Relaxed structures from a DFT study of O on C's site at the Si core of the basal 90° Shockley partial in SiC (P63mc)

They can include metastable forms and reference structures, such as a clean host or a free molecule. Learned potentials proposed many of the starting structures, and made any amorphous part.

The defect in the dipole's cell (C447OSi448, charge -1, net moment 1 μB), relaxed in r2SCAN:
896
Lattice="19.5527 -20.1928 -1.5565 17.7566 20.1928 1.5522 0 0 12.3107" pbc="T T T"
C 8.89 -5.502 -0.066
C 17.571 -17.966 -0.017
Si 19.362 -17.343 -0.011
C 19.451 -15.45 -0.012
Si 15.933 -14.797 -0.014
Si 21.239 -14.825 -0.012
C 15.969 -12.905 -0.013
C 21.282 -12.922 -0.013
Si 14.204 -12.277 -0.016
Si 19.51 -12.288 -0.013
Si 24.851 -12.311 -0.019
C 14.205 -10.401 -0.016
C 19.52 -10.396 -0.012
C 24.864 -10.401 -0.012
Si 12.429 -9.79 -0.018
Si 17.742 -9.765 -0.013
Si 23.082 -9.758 -0.011
Si 28.433 -9.766 -0.012
C 12.413 -7.915 -0.022
C 17.721 -7.873 -0.012
C 23.073 -7.852 -0.007
C 28.444 -7.841 -0.001
Si 8.884 -7.352 -0.039
Si 14.172 -7.282 -0.015
Si 19.491 -7.24 -0.01
Si 24.854 -7.207 -0.004
Si 30.24 -7.221 -0.006
C 14.131 -5.405 -0.011
C 19.438 -5.351 -0.008
C 24.821 -5.308 0.001
C 30.274 -5.317 -0.003
Si 10.645 -4.887 -0.022
Si 5.408 -4.812 -0.023
Si 15.876 -4.748 -0.008
Si 21.204 -4.704 -0.008
Si 32.085 -4.694 -0.003
C 10.653 -3.055 -0.011
C 5.49 -2.925 -0.02
C 15.775 -2.857 -0.001
C 21.087 -2.811 -0.011
C 32.172 -2.789 -0.005
Si 13.99 -2.254 0.001
Si 3.788 -2.238 0.01
Si 19.27 -2.196 -0.006
Si 24.66 -2.114 -0.002
Si 30.382 -2.115 -0.02
C 13.784 -0.366 0.026
C 19.053 -0.312 -0.005
C 36.004 -0.304 -0.006
Si 26.607 -4.65 0.051
C 26.555 -2.751 0.12
C 4.053 -0.345 0.071
Si 5.93 0.243 0.122
Si 11.991 0.228 0.069
Si 27.189 0.441 0.387
Si 9.405 0.204 1.2
C 8.071 -3.027 1.36
Si 25.088 0.495 1.382
C 8.966 2.094 1.412
C 20.227 -17.98 1.531
Si 22.035 -17.363 1.535
C 22.117 -15.466 1.528
C 16.804 -15.432 1.525
Si 23.917 -14.852 1.522
Si 18.58 -14.809 1.526
C 13.325 -12.881 1.524
C 18.622 -12.912 1.526
C 23.952 -12.941 1.522
Si 16.855 -12.281 1.524
Si 22.176 -12.296 1.526
C 11.549 -10.409 1.521
C 16.86 -10.397 1.525
C 22.19 -10.397 1.528
C 27.539 -10.413 1.526
Si 9.773 -9.806 1.517
Si 15.084 -9.776 1.523
Si 20.408 -9.762 1.528
Si 25.76 -9.757 1.528
C 9.765 -7.94 1.507
C 15.064 -7.892 1.523
C 20.391 -7.862 1.53
C 25.762 -7.838 1.534
Si 11.53 -7.324 1.522
Si 16.825 -7.256 1.527
Si 22.168 -7.225 1.531
Si 27.55 -7.195 1.544
C 6.256 -5.455 1.513
C 11.51 -5.463 1.526
C 16.774 -5.371 1.531
C 22.12 -5.331 1.533
Si 8.029 -4.876 1.454
Si 13.243 -4.787 1.527
Si 18.529 -4.724 1.531
Si 23.895 -4.674 1.535
Si 29.383 -4.66 1.539
C 2.888 -2.87 1.54
C 13.168 -2.896 1.54
C 18.414 -2.832 1.534
C 23.784 -2.779 1.53
C 29.452 -2.763 1.539
Si 6.372 -2.358 1.524
Si 11.397 -2.311 1.524
Si 16.613 -2.216 1.54
Si 21.948 -2.171 1.528
Si 33.117 -2.173 1.533
C 21.702 -0.291 1.515
C 33.349 -0.28 1.499
Si 19.904 0.327 1.532
Si 35.149 0.335 1.523
Si 29.901 0.386 1.539
C 3.349 2.194 1.55
C 14.382 2.177 1.548
C 19.727 2.22 1.536
C 24.924 2.36 1.527
Si 5.178 2.796 1.543
Si 10.752 2.756 1.514
Si 16.155 2.82 1.542
Si 21.475 2.86 1.529
Si 31.848 2.89 1.541
C 5.246 4.696 1.535
C 10.687 4.658 1.53
C 16.067 4.711 1.539
C 21.396 4.749 1.536
C 31.918 4.779 1.54
Si 7.054 5.306 1.508
Si 12.469 5.313 1.538
Si 17.839 5.354 1.538
Si 23.147 5.405 1.541
Si 28.424 5.449 1.537
C 7.076 7.227 1.528
C 12.443 7.223 1.54
C 17.797 7.25 1.539
C 23.116 7.286 1.54
C 28.424 7.319 1.536
Si 10.654 7.851 1.538
Si 16.013 7.868 1.54
Si 21.341 7.888 1.538
Si 26.651 7.915 1.539
C 10.659 9.767 1.544
C 16.007 9.763 1.543
C 21.328 9.767 1.538
C 26.644 9.778 1.532
Si 14.23 10.399 1.545
Si 19.558 10.396 1.541
Si 24.868 10.384 1.534
C 14.252 12.305 1.55
C 19.572 12.288 1.543
C 24.866 12.253 1.531
Si 16.04 12.929 1.548
Si 21.347 12.899 1.54
C 21.389 14.781 1.541
Si 17.891 15.45 1.55
C 27.558 -5.284 1.562
Si 27.655 -2.086 1.638
C 11.155 -0.421 1.591
C 1.341 -0.317 1.55
C 16.391 -0.331 1.556
Si 3.148 0.302 1.567
Si 14.572 0.284 1.581
C 30.078 2.287 1.556
Si 26.676 2.951 1.576
C 26.669 4.823 1.553
C 16.096 14.823 1.551
C 18.004 17.346 1.556
Si 16.253 17.994 1.554
C 6.743 -0.522 1.757
C 28.141 -0.231 1.848
C 8.276 -0.527 2.47
Si 8.808 -2.357 2.904
Si 8.883 -7.339 3.041
C 8.879 -5.478 3.017
Si 10.618 -4.831 3.047
Si 24.681 -2.118 3.049
C 24.391 -0.241 2.996
C 30.816 -0.245 3.028
Si 22.554 0.355 3.041
Si 7.939 2.718 2.971
C 7.952 4.64 3.026
C 17.572 -17.964 3.065
Si 19.361 -17.342 3.068
C 19.45 -15.448 3.066
Si 15.947 -14.781 3.065
Si 21.237 -14.823 3.066
C 15.977 -12.896 3.065
C 21.281 -12.921 3.065
Si 14.207 -12.277 3.064
Si 19.509 -12.288 3.065
Si 24.853 -12.312 3.059
C 14.207 -10.402 3.063
C 19.52 -10.396 3.067
C 24.866 -10.401 3.067
Si 12.432 -9.794 3.059
Si 17.741 -9.766 3.065
Si 23.084 -9.756 3.067
Si 28.433 -9.763 3.069
C 12.419 -7.925 3.055
C 17.721 -7.873 3.066
C 23.076 -7.847 3.07
C 28.444 -7.837 3.083
Si 14.174 -7.283 3.06
Si 19.49 -7.24 3.069
Si 24.859 -7.199 3.072
Si 30.235 -7.207 3.081
C 14.134 -5.406 3.062
C 19.437 -5.351 3.071
C 24.831 -5.292 3.075
C 30.263 -5.292 3.091
Si 5.409 -4.817 3.063
Si 15.876 -4.746 3.07
Si 21.203 -4.704 3.071
Si 32.087 -4.696 3.079
Si 26.621 -4.621 3.089
C 5.495 -2.939 3.071
C 10.575 -2.936 3.054
C 15.772 -2.853 3.077
C 21.085 -2.813 3.069
C 32.182 -2.803 3.084
C 26.567 -2.698 3.104
Si 3.783 -2.248 3.079
Si 13.982 -2.248 3.084
Si 19.27 -2.197 3.072
Si 30.407 -2.106 3.077
C 13.699 -0.366 3.138
C 3.97 -0.349 3.11
C 19.049 -0.314 3.067
C 35.997 -0.302 3.074
Si 5.763 0.24 3.145
Si 0.498 0.321 3.092
Si 17.251 0.31 3.082
Si 32.556 0.36 3.056
C 6.065 2.131 3.067
C 11.661 2.119 3.085
C 17.071 2.204 3.078
C 22.356 2.245 3.071
C 32.708 2.256 3.075
C 27.53 2.382 3.148
Si 13.454 2.781 3.088
Si 18.828 2.842 3.073
Si 24.078 2.917 3.079
Si 34.479 2.87 3.075
Si 29.276 2.999 3.09
C 13.377 4.679 3.079
C 18.74 4.73 3.075
C 24.031 4.795 3.083
C 29.299 4.854 3.077
Si 9.757 5.277 3.064
Si 15.158 5.333 3.079
Si 20.501 5.372 3.073
Si 25.785 5.436 3.086
Si 31.067 5.436 3.077
C 9.757 7.205 3.076
C 15.122 7.237 3.08
C 20.461 7.263 3.076
C 25.77 7.308 3.077
Si 7.977 7.861 3.071
Si 13.334 7.857 3.081
Si 18.683 7.877 3.077
Si 23.994 7.903 3.076
Si 29.308 7.917 3.075
C 13.333 9.762 3.084
C 18.672 9.765 3.079
C 23.984 9.772 3.074
Si 11.554 10.413 3.086
Si 16.899 10.398 3.081
Si 22.212 10.391 3.076
C 11.572 12.332 3.094
C 16.919 12.296 3.085
C 22.217 12.272 3.077
Si 13.368 12.948 3.089
Si 18.699 12.918 3.083
Si 23.99 12.869 3.07
C 13.415 14.847 3.092
C 18.753 14.808 3.086
Si 20.538 15.428 3.083
Si 15.222 15.467 3.091
C 15.33 17.365 3.093
Si 18.909 17.979 3.095
Si 11.821 0.219 3.186
Si 27.876 0.573 3.491
Si 8.338 0.213 4.292
C 8.057 -3.006 4.494
Si 29.972 0.544 4.496
C 8.794 2.081 4.502
C 20.226 -17.978 4.607
Si 22.032 -17.36 4.611
C 22.116 -15.465 4.603
C 16.803 -15.434 4.604
Si 18.58 -14.81 4.606
Si 23.916 -14.85 4.597
C 13.322 -12.886 4.603
C 18.622 -12.913 4.605
C 23.951 -12.939 4.598
Si 16.855 -12.281 4.605
Si 22.176 -12.295 4.603
C 11.55 -10.406 4.598
C 16.86 -10.396 4.605
C 22.19 -10.395 4.606
C 27.538 -10.412 4.604
Si 9.773 -9.807 4.592
Si 15.084 -9.773 4.602
Si 20.409 -9.76 4.606
Si 25.76 -9.752 4.606
C 9.766 -7.942 4.579
C 15.063 -7.889 4.602
C 20.394 -7.859 4.607
C 25.761 -7.83 4.612
Si 11.529 -7.322 4.586
Si 16.826 -7.255 4.605
Si 22.171 -7.22 4.609
Si 27.545 -7.176 4.621
C 6.257 -5.46 4.595
C 11.508 -5.457 4.579
C 16.774 -5.37 4.608
C 22.127 -5.324 4.611
C 27.536 -5.245 4.639
Si 8.021 -4.867 4.553
Si 13.249 -4.798 4.601
Si 18.53 -4.724 4.61
Si 23.906 -4.664 4.613
Si 29.339 -4.6 4.617
C 2.89 -2.864 4.62
C 13.182 -2.917 4.611
C 18.415 -2.832 4.613
C 23.81 -2.765 4.608
C 29.337 -2.628 4.616
Si 11.416 -2.364 4.624
Si 6.376 -2.299 4.607
Si 16.616 -2.216 4.616
Si 21.954 -2.168 4.605
Si 33.127 -2.174 4.612
C 1.355 -0.316 4.642
C 16.406 -0.331 4.621
C 21.69 -0.29 4.578
C 33.364 -0.282 4.609
Si 14.598 0.286 4.638
Si 19.894 0.327 4.599
Si 35.155 0.336 4.618
Si 25.104 0.387 4.591
C 3.363 2.188 4.634
C 14.398 2.179 4.621
C 19.72 2.221 4.611
C 24.954 2.289 4.619
C 30.144 2.398 4.62
Si 10.683 2.683 4.598
Si 5.198 2.782 4.627
Si 16.163 2.823 4.617
Si 21.465 2.864 4.607
Si 31.89 2.938 4.617
C 10.653 4.617 4.61
C 5.253 4.686 4.615
C 16.072 4.713 4.616
C 21.392 4.752 4.611
C 26.657 4.846 4.635
C 31.941 4.812 4.615
Si 7.061 5.293 4.588
Si 12.452 5.293 4.615
Si 17.841 5.355 4.615
Si 23.142 5.414 4.612
Si 28.422 5.45 4.622
C 7.079 7.22 4.606
C 12.435 7.213 4.617
C 17.799 7.251 4.616
C 23.114 7.292 4.613
C 28.424 7.321 4.617
Si 10.652 7.851 4.615
Si 16.014 7.869 4.618
Si 21.339 7.89 4.614
Si 26.649 7.916 4.614
C 10.657 9.767 4.622
C 16.007 9.764 4.62
C 21.327 9.768 4.615
C 26.643 9.778 4.608
Si 14.23 10.402 4.622
Si 19.557 10.396 4.618
Si 24.868 10.387 4.611
C 14.253 12.308 4.626
C 19.571 12.287 4.621
C 24.867 12.258 4.608
Si 16.041 12.93 4.624
Si 21.346 12.899 4.617
C 16.097 14.823 4.627
C 21.388 14.78 4.62
Si 17.891 15.451 4.627
C 18.004 17.349 4.633
Si 16.252 17.995 4.631
Si 27.371 -2.057 4.69
C 6.592 -0.402 4.687
Si 3.174 0.298 4.667
Si 26.663 2.985 4.659
C 11.024 -0.534 4.835
C 26.866 -0.231 4.798
C 9.482 -0.555 5.511
Si 8.974 -2.386 5.968
C 17.572 -17.966 6.143
Si 19.362 -17.344 6.147
C 19.451 -15.45 6.145
Si 15.934 -14.796 6.141
Si 21.239 -14.824 6.144
C 15.969 -12.904 6.141
C 21.282 -12.921 6.143
Si 14.205 -12.274 6.14
Si 19.51 -12.288 6.143
Si 24.851 -12.309 6.137
C 14.205 -10.399 6.139
C 19.521 -10.395 6.144
C 24.865 -10.398 6.144
Si 12.429 -9.789 6.137
Si 17.742 -9.765 6.143
Si 23.084 -9.753 6.145
Si 28.432 -9.76 6.144
C 12.412 -7.914 6.133
C 17.722 -7.872 6.144
C 23.078 -7.843 6.148
Si 8.883 -7.352 6.116
Si 14.172 -7.282 6.141
Si 19.492 -7.238 6.146
Si 30.236 -7.206 6.143
C 8.89 -5.502 6.09
C 14.131 -5.404 6.145
C 19.44 -5.349 6.149
C 30.262 -5.29 6.141
Si 10.645 -4.887 6.134
Si 5.408 -4.812 6.132
Si 15.877 -4.747 6.148
Si 32.082 -4.69 6.147
C 10.653 -3.055 6.144
C 5.49 -2.925 6.135
C 21.092 -2.808 6.15
C 32.167 -2.787 6.142
Si 30.379 -2.101 6.135
C 24.233 -0.253 6.108
C 30.665 -0.214 6.089
Si 22.491 0.352 6.131
Si 32.497 0.369 6.129
C 11.688 2.12 6.14
C 22.341 2.249 6.144
Si 7.951 2.722 6.09
Si 24.061 2.937 6.142
C 7.956 4.643 6.125
C 24.023 4.811 6.144
Si 9.758 5.281 6.144
Si 7.976 7.862 6.148
Si 23.991 12.867 6.149
C 28.442 -7.83 6.155
Si 24.86 -7.193 6.152
C 24.832 -5.283 6.16
Si 21.207 -4.701 6.15
Si 26.62 -4.608 6.2
C 15.775 -2.856 6.154
Si 13.991 -2.254 6.157
Si 3.788 -2.238 6.165
Si 19.272 -2.195 6.151
Si 24.645 -2.104 6.179
C 13.785 -0.366 6.181
C 4.052 -0.345 6.226
C 19.054 -0.311 6.151
C 36.004 -0.303 6.155
Si 11.991 0.228 6.224
Si 0.492 0.322 6.17
Si 17.243 0.31 6.164
C 6.096 2.14 6.183
C 17.068 2.204 6.159
C 32.699 2.257 6.154
C 27.504 2.375 6.206
Si 13.466 2.793 6.151
Si 18.827 2.84 6.154
Si 34.477 2.867 6.157
Si 29.261 2.953 6.167
C 13.382 4.686 6.154
C 18.74 4.729 6.154
C 29.29 4.828 6.161
Si 15.161 5.337 6.154
Si 20.502 5.373 6.152
Si 31.06 5.427 6.155
Si 25.775 5.459 6.162
C 9.757 7.207 6.153
C 15.123 7.238 6.156
C 20.462 7.264 6.153
C 25.765 7.324 6.154
Si 13.334 7.857 6.155
Si 18.683 7.877 6.155
Si 23.991 7.91 6.152
Si 29.309 7.923 6.153
C 13.334 9.762 6.159
C 18.672 9.765 6.157
C 23.982 9.777 6.15
Si 11.555 10.412 6.161
Si 16.899 10.398 6.159
Si 22.21 10.393 6.154
C 11.575 12.329 6.168
C 16.919 12.297 6.162
C 22.216 12.273 6.155
Si 13.369 12.947 6.167
Si 18.7 12.919 6.16
C 13.419 14.845 6.171
C 18.754 14.809 6.164
Si 20.539 15.431 6.162
Si 15.224 15.466 6.168
C 15.336 17.363 6.171
Si 18.911 17.98 6.175
C 26.564 -2.681 6.271
Si 5.929 0.243 6.277
Si 27.156 0.556 6.491
Si 9.405 0.204 7.356
C 8.071 -3.027 7.516
Si 8.03 -4.876 7.61
Si 25.085 0.545 7.578
C 8.966 2.094 7.567
C 20.226 -17.981 7.689
Si 22.034 -17.363 7.691
C 22.116 -15.467 7.684
C 16.8 -15.435 7.68
Si 23.916 -14.851 7.677
Si 18.577 -14.811 7.682
C 13.327 -12.879 7.679
C 18.62 -12.913 7.681
C 23.952 -12.94 7.677
Si 16.853 -12.283 7.68
Si 22.177 -12.294 7.681
C 11.549 -10.406 7.677
C 16.859 -10.398 7.681
C 22.191 -10.393 7.684
C 27.539 -10.411 7.68
Si 9.772 -9.806 7.674
Si 15.084 -9.776 7.68
Si 20.409 -9.76 7.683
Si 25.761 -9.752 7.683
C 9.765 -7.94 7.662
C 15.064 -7.892 7.679
C 20.394 -7.86 7.685
C 25.764 -7.83 7.689
Si 11.53 -7.324 7.678
Si 16.825 -7.255 7.683
Si 22.172 -7.219 7.687
Si 27.549 -7.181 7.701
C 6.256 -5.454 7.669
C 11.51 -5.463 7.682
C 16.774 -5.37 7.686
C 22.127 -5.325 7.691
C 27.558 -5.255 7.72
Si 13.243 -4.786 7.683
Si 18.53 -4.724 7.687
Si 23.903 -4.661 7.699
Si 29.387 -4.654 7.696
C 2.888 -2.87 7.696
C 13.168 -2.896 7.695
C 18.414 -2.831 7.689
C 23.795 -2.768 7.712
C 29.459 -2.759 7.697
Si 6.372 -2.358 7.68
Si 11.397 -2.311 7.679
Si 16.613 -2.216 7.695
Si 21.95 -2.165 7.696
Si 33.116 -2.175 7.686
C 11.155 -0.421 7.746
C 1.341 -0.317 7.707
C 16.391 -0.331 7.712
C 21.69 -0.287 7.687
C 33.343 -0.282 7.672
Si 3.148 0.302 7.723
Si 14.572 0.284 7.736
Si 19.897 0.329 7.694
Si 35.147 0.335 7.687
Si 29.907 0.399 7.674
C 3.349 2.194 7.706
C 14.382 2.177 7.703
C 19.722 2.223 7.692
C 30.079 2.293 7.701
C 24.901 2.404 7.694
Si 5.178 2.796 7.699
Si 10.752 2.756 7.669
Si 16.156 2.82 7.698
Si 21.469 2.866 7.689
Si 31.849 2.893 7.694
Si 26.645 3.03 7.726
C 5.246 4.696 7.691
C 10.687 4.658 7.685
C 16.068 4.712 7.694
C 21.394 4.754 7.691
C 31.919 4.781 7.693
C 26.654 4.88 7.705
Si 7.054 5.307 7.664
Si 12.469 5.314 7.693
Si 17.84 5.354 7.693
Si 23.144 5.415 7.691
Si 28.422 5.467 7.694
C 7.076 7.228 7.683
C 12.443 7.224 7.695
C 17.798 7.25 7.694
C 23.116 7.294 7.691
C 28.425 7.332 7.691
Si 10.653 7.852 7.693
Si 16.014 7.868 7.696
Si 21.34 7.89 7.692
Si 26.649 7.92 7.695
C 10.657 9.769 7.698
C 16.007 9.763 7.698
C 21.327 9.769 7.693
C 26.643 9.782 7.687
Si 14.23 10.4 7.699
Si 19.557 10.397 7.696
Si 24.866 10.386 7.689
C 14.253 12.305 7.703
C 19.571 12.288 7.698
C 24.865 12.254 7.686
Si 16.041 12.929 7.702
Si 21.347 12.9 7.695
C 16.097 14.823 7.705
C 21.389 14.782 7.697
Si 17.891 15.45 7.704
C 18.004 17.346 7.711
Si 16.254 17.994 7.709
Si 27.672 -2.059 7.774
C 28.161 -0.221 7.802
C 6.744 -0.522 7.913
C 8.276 -0.527 8.626
Si 8.808 -2.357 9.059
Si 7.94 2.718 9.126
C 17.565 -17.967 9.22
Si 19.357 -17.343 9.224
C 19.447 -15.45 9.221
Si 15.939 -14.789 9.22
Si 21.236 -14.824 9.221
C 15.973 -12.901 9.22
C 21.28 -12.921 9.219
Si 14.206 -12.278 9.22
Si 19.508 -12.289 9.22
Si 24.853 -12.312 9.214
C 14.206 -10.403 9.219
C 19.52 -10.396 9.221
C 24.867 -10.401 9.22
Si 12.432 -9.794 9.216
Si 17.741 -9.767 9.221
Si 23.086 -9.753 9.222
Si 28.433 -9.763 9.222
C 12.419 -7.925 9.212
C 17.721 -7.874 9.222
C 23.082 -7.84 9.226
C 28.444 -7.838 9.234
Si 8.883 -7.339 9.197
Si 14.174 -7.283 9.216
Si 19.491 -7.24 9.224
Si 24.867 -7.19 9.229
Si 30.241 -7.221 9.229
C 8.879 -5.478 9.173
C 14.134 -5.406 9.218
C 19.437 -5.351 9.226
C 24.847 -5.274 9.234
C 30.275 -5.318 9.234
Si 5.409 -4.817 9.218
Si 10.618 -4.831 9.202
Si 15.876 -4.745 9.225
Si 21.203 -4.704 9.228
Si 32.092 -4.704 9.231
C 5.495 -2.939 9.227
C 10.575 -2.936 9.209
C 15.771 -2.853 9.232
C 21.082 -2.814 9.228
C 32.189 -2.808 9.234
Si 3.784 -2.248 9.235
Si 13.981 -2.248 9.239
Si 19.268 -2.197 9.229
Si 24.699 -2.077 9.234
Si 30.416 -2.132 9.231
C 19.045 -0.313 9.227
C 30.756 -0.257 9.191
C 35.995 -0.303 9.234
C 24.388 -0.215 9.17
Si 0.497 0.32 9.25
Si 17.249 0.311 9.239
Si 22.562 0.362 9.212
Si 32.517 0.355 9.222
C 6.066 2.131 9.222
C 11.662 2.119 9.24
C 17.07 2.204 9.235
C 32.694 2.25 9.23
C 22.35 2.253 9.228
C 27.512 2.453 9.246
Si 13.454 2.781 9.243
Si 18.828 2.843 9.231
Si 34.47 2.865 9.232
Si 24.059 2.958 9.238
Si 29.26 3.003 9.229
C 7.952 4.641 9.181
C 13.377 4.68 9.234
C 18.741 4.731 9.231
C 24.023 4.827 9.237
C 29.301 4.862 9.227
Si 9.757 5.277 9.22
Si 15.158 5.333 9.235
Si 20.502 5.374 9.231
Si 31.066 5.437 9.231
C 9.757 7.206 9.23
C 15.122 7.237 9.235
C 20.463 7.265 9.232
C 25.768 7.321 9.239
Si 7.976 7.862 9.226
Si 13.334 7.858 9.236
Si 18.684 7.878 9.233
Si 23.992 7.907 9.233
Si 29.31 7.921 9.232
C 13.333 9.763 9.238
C 18.672 9.766 9.235
C 23.982 9.775 9.229
Si 11.555 10.413 9.236
Si 16.899 10.398 9.237
Si 22.21 10.392 9.232
C 11.573 12.332 9.239
C 16.919 12.297 9.24
C 22.216 12.273 9.233
Si 13.368 12.947 9.24
Si 18.699 12.919 9.239
Si 23.99 12.869 9.226
C 13.416 14.846 9.242
C 18.753 14.808 9.242
Si 20.538 15.428 9.239
Si 15.222 15.467 9.243
C 15.329 17.365 9.245
Si 26.641 -4.592 9.262
C 26.632 -2.602 9.313
C 13.699 -0.366 9.293
C 3.97 -0.35 9.265
Si 5.763 0.24 9.301
Si 11.821 0.219 9.341
Si 25.781 5.454 9.251
Si 18.909 17.979 9.25
Si 27.624 0.597 9.474
Si 8.338 0.213 10.447
C 8.057 -3.006 10.649
Si 29.816 0.525 10.614
Si 9.774 -9.807 10.749
C 9.766 -7.943 10.735
Si 11.529 -7.322 10.741
C 11.508 -5.457 10.735
Si 8.021 -4.867 10.709
C 21.686 -0.292 10.733
Si 25.255 0.504 10.7
C 8.794 2.081 10.657
Si 7.061 5.293 10.743
C 20.225 -17.979 10.761
Si 22.031 -17.36 10.765
C 22.115 -15.465 10.758
C 16.798 -15.437 10.759
Si 23.916 -14.85 10.752
Si 18.577 -14.812 10.761
C 13.321 -12.892 10.758
C 18.62 -12.914 10.76
C 23.951 -12.94 10.753
Si 16.853 -12.283 10.759
Si 22.176 -12.295 10.757
C 11.55 -10.409 10.755
C 16.859 -10.398 10.76
C 22.19 -10.395 10.759
C 27.539 -10.414 10.758
Si 15.084 -9.775 10.757
Si 20.409 -9.76 10.76
Si 25.76 -9.756 10.76
C 15.063 -7.89 10.757
C 20.394 -7.86 10.762
C 25.762 -7.835 10.767
Si 16.825 -7.255 10.76
Si 22.171 -7.221 10.764
Si 27.547 -7.186 10.775
C 6.257 -5.461 10.75
C 16.773 -5.37 10.763
C 22.127 -5.326 10.765
C 27.548 -5.258 10.797
Si 13.249 -4.798 10.757
Si 18.529 -4.725 10.765
Si 23.906 -4.665 10.767
Si 29.378 -4.66 10.772
C 2.89 -2.865 10.776
C 13.182 -2.917 10.767
C 18.412 -2.833 10.767
C 23.809 -2.77 10.758
C 29.417 -2.747 10.769
Si 11.416 -2.364 10.78
Si 6.376 -2.299 10.763
Si 16.614 -2.216 10.771
Si 21.956 -2.168 10.76
Si 33.123 -2.177 10.77
C 6.593 -0.403 10.842
C 1.356 -0.317 10.797
C 16.405 -0.331 10.777
C 33.344 -0.286 10.765
Si 3.175 0.297 10.822
Si 14.597 0.286 10.794
Si 19.896 0.327 10.757
Si 35.142 0.334 10.773
C 3.364 2.188 10.789
C 14.398 2.18 10.776
C 19.721 2.222 10.768
C 24.935 2.365 10.76
C 30.107 2.372 10.759
Si 10.683 2.683 10.753
Si 5.198 2.781 10.782
Si 16.163 2.823 10.774
Si 21.468 2.864 10.766
Si 31.861 2.919 10.766
Si 26.668 2.979 10.805
C 10.654 4.618 10.765
C 5.253 4.686 10.77
C 16.072 4.713 10.772
C 21.393 4.754 10.77
C 26.668 4.847 10.795
C 31.93 4.8 10.769
Si 12.452 5.294 10.77
Si 17.842 5.355 10.771
Si 23.141 5.421 10.774
Si 28.427 5.45 10.777
C 7.079 7.22 10.76
C 12.435 7.213 10.772
C 17.799 7.251 10.772
C 23.113 7.297 10.773
C 28.428 7.321 10.772
Si 10.652 7.852 10.77
Si 16.015 7.869 10.773
Si 21.339 7.892 10.771
Si 26.652 7.916 10.775
C 10.658 9.768 10.775
C 16.007 9.764 10.775
C 21.326 9.77 10.771
C 26.644 9.778 10.766
Si 14.23 10.402 10.777
Si 19.557 10.397 10.774
Si 24.869 10.386 10.767
C 14.252 12.308 10.78
C 19.57 12.288 10.776
C 24.867 12.257 10.764
Si 16.04 12.93 10.779
Si 21.346 12.899 10.773
C 16.096 14.824 10.782
C 21.388 14.78 10.775
Si 17.891 15.451 10.782
C 18.003 17.349 10.788
Si 16.25 17.994 10.787
Si 27.573 -2.192 10.959
C 11.024 -0.534 10.99
O 27.855 -0.719 11.669
C 9.482 -0.555 11.667
Si 8.974 -2.386 12.124
C 24.275 -0.262 12.205
C 30.607 -0.214 12.225
Si 7.951 2.722 12.245
Si 0.491 0.322 12.322
Si 17.244 0.31 12.32
Si 22.524 0.344 12.26
Si 32.46 0.366 12.277
C 6.096 2.14 12.338
C 11.688 2.12 12.296
C 17.068 2.203 12.315
C 22.352 2.244 12.299
C 27.526 2.287 12.346
C 32.683 2.253 12.305
Si 13.466 2.793 12.307
Si 18.828 2.84 12.309
Si 24.068 2.941 12.295
Si 29.259 2.931 12.32
Si 34.465 2.864 12.31
C 7.956 4.643 12.281
C 13.381 4.686 12.309
C 18.74 4.729 12.31
C 24.026 4.813 12.309
C 29.289 4.813 12.315
Si 9.758 5.281 12.299
Si 15.161 5.336 12.309
Si 20.502 5.372 12.309
Si 25.785 5.441 12.325
Si 31.057 5.418 12.31
C 9.758 7.207 12.308
C 15.124 7.238 12.311
C 20.462 7.263 12.31
C 25.769 7.312 12.316
Si 7.977 7.861 12.303
Si 13.335 7.856 12.31
Si 18.683 7.877 12.311
Si 23.994 7.904 12.312
Si 29.309 7.919 12.309
C 13.335 9.76 12.314
C 18.672 9.765 12.313
C 23.983 9.773 12.307
Si 11.557 10.408 12.316
Si 16.898 10.398 12.315
Si 22.211 10.391 12.31
C 11.577 12.322 12.322
C 16.918 12.297 12.318
C 22.217 12.271 12.31
Si 13.369 12.944 12.322
Si 18.699 12.919 12.316
Si 23.991 12.866 12.305
C 13.42 14.843 12.327
C 18.753 14.809 12.319
Si 20.538 15.431 12.317
Si 15.224 15.465 12.323
C 15.334 17.363 12.327
Si 18.911 17.98 12.33
